Relaxed structures from a DFT study of one Cu atom on free-standing monolayer 1T-HfS2 with one S vacancy in the upper face

They can include metastable forms and reference structures, such as a clean host or a free molecule. Learned potentials proposed many of the starting structures, and made any amorphous part.

A slab (CuHf16S31, net moment 1 μB), relaxed in r2SCAN+rVV10:
48
Lattice="14.5334 0 0 -7.2667 12.5863 0 0 0 17" pbc="T T F"
S 3.784 2.189 6.771
S 10.747 2.188 6.764
S 7.271 8.235 6.78
S -0.002 2.028 6.923
S 7.266 2.124 6.931
S 5.47 5.237 6.938
S -1.837 5.256 6.921
S 1.838 5.258 6.932
S -3.649 8.377 6.925
S 0.002 8.392 6.919
S 3.638 8.378 6.922
S -1.805 11.546 6.922
S 1.807 11.539 6.911
S 5.514 11.554 6.948
S 9.065 5.24 6.956
S -5.525 11.555 6.95
Hf 2.079 1.209 8.072
Hf 12.448 1.202 8.064
Hf 7.254 10.196 8.103
Hf 0.002 4.215 8.326
Hf -3.595 10.489 8.322
Hf 3.606 10.486 8.33
Hf 5.522 1.047 8.4
Hf 9.008 1.041 8.395
Hf 7.264 4.188 8.419
Hf 3.673 4.274 8.403
Hf 10.87 4.268 8.404
Hf 1.814 7.35 8.372
Hf 5.408 7.285 8.383
Hf 9.116 7.286 8.39
Hf -1.81 7.351 8.363
Hf 0.003 10.475 8.353
S 3.548 0.046 9.707
S 10.978 0.051 9.708
S 1.808 3.056 9.717
S 12.716 3.055 9.703
S 5.432 3.136 9.825
S 9.096 3.135 9.828
S -0.004 6.259 9.806
S -1.839 9.449 9.808
S 1.829 9.451 9.8
S -5.467 9.556 9.809
S 5.455 9.555 9.834
S 3.621 6.301 9.881
S 10.894 6.296 9.879
S -0.003 12.574 9.868
S 7.261 6.183 9.955
Cu 7.264 8.342 10.236

A slab (CuHf16S31, net moment 1 μB), relaxed in r2SCAN+rVV10:
48
Lattice="14.5334 0 0 -7.2667 12.5863 0 0 0 17" pbc="T T F"
Cu 7.267 10.505 6.515
S 3.781 2.177 7.303
S 10.749 2.177 7.3
S -1.836 5.26 7.426
S 1.833 5.261 7.43
S -0.001 8.39 7.45
S 7.264 8.356 7.45
S -0.001 2.014 7.455
S 7.265 2.111 7.498
S 5.478 5.268 7.488
S 9.051 5.268 7.492
S -3.666 8.399 7.512
S 3.661 8.398 7.513
S -1.831 11.53 7.499
S 1.828 11.529 7.495
S -5.562 11.512 7.62
S 5.558 11.51 7.623
Hf 2.072 1.248 8.634
Hf 12.457 1.245 8.63
Hf 0 4.217 8.841
Hf 3.668 4.277 8.918
Hf 10.864 4.276 8.917
Hf -1.805 7.33 8.89
Hf 1.803 7.33 8.894
Hf -0.001 10.481 8.898
Hf 5.514 1.058 8.954
Hf 9.014 1.056 8.956
Hf 7.263 4.208 8.978
Hf 5.382 7.27 9.008
Hf 9.146 7.271 9.005
Hf -3.578 10.455 8.972
Hf 3.577 10.455 8.975
Hf 7.261 10.129 9.099
S 3.536 0.062 10.267
S 10.993 0.064 10.267
S 1.804 3.082 10.257
S 12.723 3.081 10.252
S -0.003 6.257 10.323
S 7.264 0.002 10.419
S 5.429 3.156 10.377
S 9.1 3.156 10.377
S -3.592 6.287 10.439
S 3.583 6.288 10.441
S 7.265 6.294 10.403
S -1.798 9.427 10.384
S 1.792 9.428 10.382
S -5.399 9.429 10.477
S 5.394 9.431 10.485

A slab (CuHf16S31, net moment 1 μB), relaxed in r2SCAN+rVV10:
48
Lattice="14.5334 0 0 -7.2667 12.5863 0 0 0 17" pbc="T T F"
Cu 5.386 9.389 6.73
S 10.75 2.176 7.123
S 7.297 8.253 7.107
S 3.784 2.189 7.172
S 3.544 8.336 7.234
S 0.005 2.01 7.334
S 7.26 2.121 7.323
S 9.055 5.243 7.317
S -1.823 5.251 7.281
S 1.826 5.251 7.319
S 5.463 5.255 7.312
S -3.641 8.394 7.319
S -0.002 8.39 7.306
S 1.81 11.534 7.296
S -1.814 11.551 7.327
S 5.529 11.559 7.27
S -5.515 11.576 7.375
Hf 2.09 1.226 8.502
Hf 12.441 1.211 8.45
Hf 7.314 10.185 8.557
Hf -0.005 4.2 8.719
Hf 10.865 4.265 8.75
Hf -1.819 7.339 8.729
Hf -0.007 10.483 8.738
Hf 9.005 1.048 8.766
Hf 5.524 1.053 8.798
Hf 7.264 4.201 8.805
Hf 3.67 4.278 8.786
Hf 1.778 7.325 8.776
Hf 5.413 7.277 8.805
Hf 9.135 7.273 8.788
Hf -3.603 10.483 8.762
Hf 3.596 10.489 8.759
S 3.568 0.05 10.126
S 10.985 0.043 10.092
S 1.809 3.076 10.13
S 12.696 3.054 10.081
S 5.505 9.496 10.138
S 9.044 9.451 10.148
S 9.093 3.144 10.205
S 5.445 3.157 10.216
S -0.012 6.261 10.193
S 7.263 6.305 10.213
S -1.825 9.44 10.207
S 1.829 9.447 10.189
S 3.612 6.316 10.27
S 10.9 6.289 10.256
S 0.013 12.579 10.259

A slab (CuHf16S31, net moment 1 μB), relaxed in r2SCAN+rVV10:
48
Lattice="14.5334 0 0 -7.2667 12.5863 0 0 0 17" pbc="T T F"
S -0.004 2.126 6.974
S 3.722 2.151 7.016
S 10.808 2.151 7.02
S 7.265 8.288 7.02
S -5.43 11.524 6.974
S 5.423 11.525 6.977
S -1.847 5.248 7.1
S 1.84 5.248 7.097
S -3.648 8.367 7.1
S -0.003 8.393 7.083
S 3.643 8.368 7.1
S -1.804 11.561 7.1
S 1.799 11.561 7.1
S 7.265 2.115 7.158
S 5.461 5.238 7.157
S 9.068 5.239 7.161
Hf 1.895 1.098 8.274
Hf 12.634 1.098 8.28
Hf 7.266 10.397 8.28
Hf 0.002 4.204 8.482
Hf -1.814 7.346 8.536
Hf 1.811 7.348 8.534
Hf -3.63 10.485 8.482
Hf -0.001 10.483 8.535
Hf 3.629 10.489 8.484
Hf 5.462 1.042 8.576
Hf 9.063 1.043 8.576
Hf 3.636 4.216 8.571
Hf 7.267 4.193 8.641
Hf 10.898 4.214 8.576
Hf 5.434 7.332 8.577
Hf 9.094 7.331 8.581
S 3.522 0.018 9.898
S 11.006 0.017 9.902
S 1.773 3.044 9.897
S 12.756 3.045 9.9
S 5.516 9.528 9.901
S 9.013 9.53 9.901
Cu 0.002 0.003 9.957
S 5.424 3.135 10.022
S 9.103 3.135 10.025
S -3.621 6.302 10.026
S -0.002 6.265 9.955
S 3.617 6.301 10.023
S 7.264 6.32 10.026
S -1.845 9.455 9.957
S 1.84 9.455 9.957
S -0.003 12.572 10.024

A slab (CuHf16S31, net moment 1 μB), relaxed in r2SCAN+rVV10:
48
Lattice="14.5334 0 0 -7.2667 12.5863 0 0 0 17" pbc="T T F"
Cu -0.002 0.001 6.86
S 3.801 2.192 6.998
S 10.732 2.194 6.992
S 7.269 8.198 6.998
S 0 2.16 7.07
S -5.399 11.507 7.064
S 5.396 11.505 7.07
S 7.268 2.12 7.2
S 5.472 5.231 7.181
S 9.064 5.231 7.199
S -1.822 5.256 7.18
S 1.823 5.258 7.185
S -3.627 8.377 7.194
S 0 8.39 7.183
S 3.624 8.378 7.187
S -1.802 11.539 7.193
S 1.803 11.536 7.181
Hf 2.108 1.232 8.31
Hf 12.418 1.222 8.298
Hf 7.254 10.144 8.311
Hf 0.002 4.265 8.638
Hf 3.672 4.272 8.646
Hf -1.816 7.342 8.615
Hf 1.819 7.34 8.618
Hf 5.403 7.27 8.646
Hf -3.576 10.455 8.636
Hf 0 10.487 8.615
Hf 3.574 10.452 8.638
Hf 9.002 1.045 8.654
Hf 5.527 1.05 8.651
Hf 7.263 4.197 8.701
Hf 10.863 4.268 8.653
Hf 9.121 7.274 8.651
S 3.534 0.049 9.948
S 10.996 0.052 9.947
S 12.72 3.037 9.949
S 8.991 9.502 9.95
S 1.804 3.04 9.967
S 5.536 9.505 9.967
S 7.26 -0.001 10.14
S 5.431 3.142 10.089
S 9.093 3.141 10.099
S -3.635 6.3 10.14
S -0.003 6.279 10.084
S 3.617 6.303 10.137
S 7.262 6.312 10.088
S 1.827 9.449 10.085
S -1.838 9.452 10.097
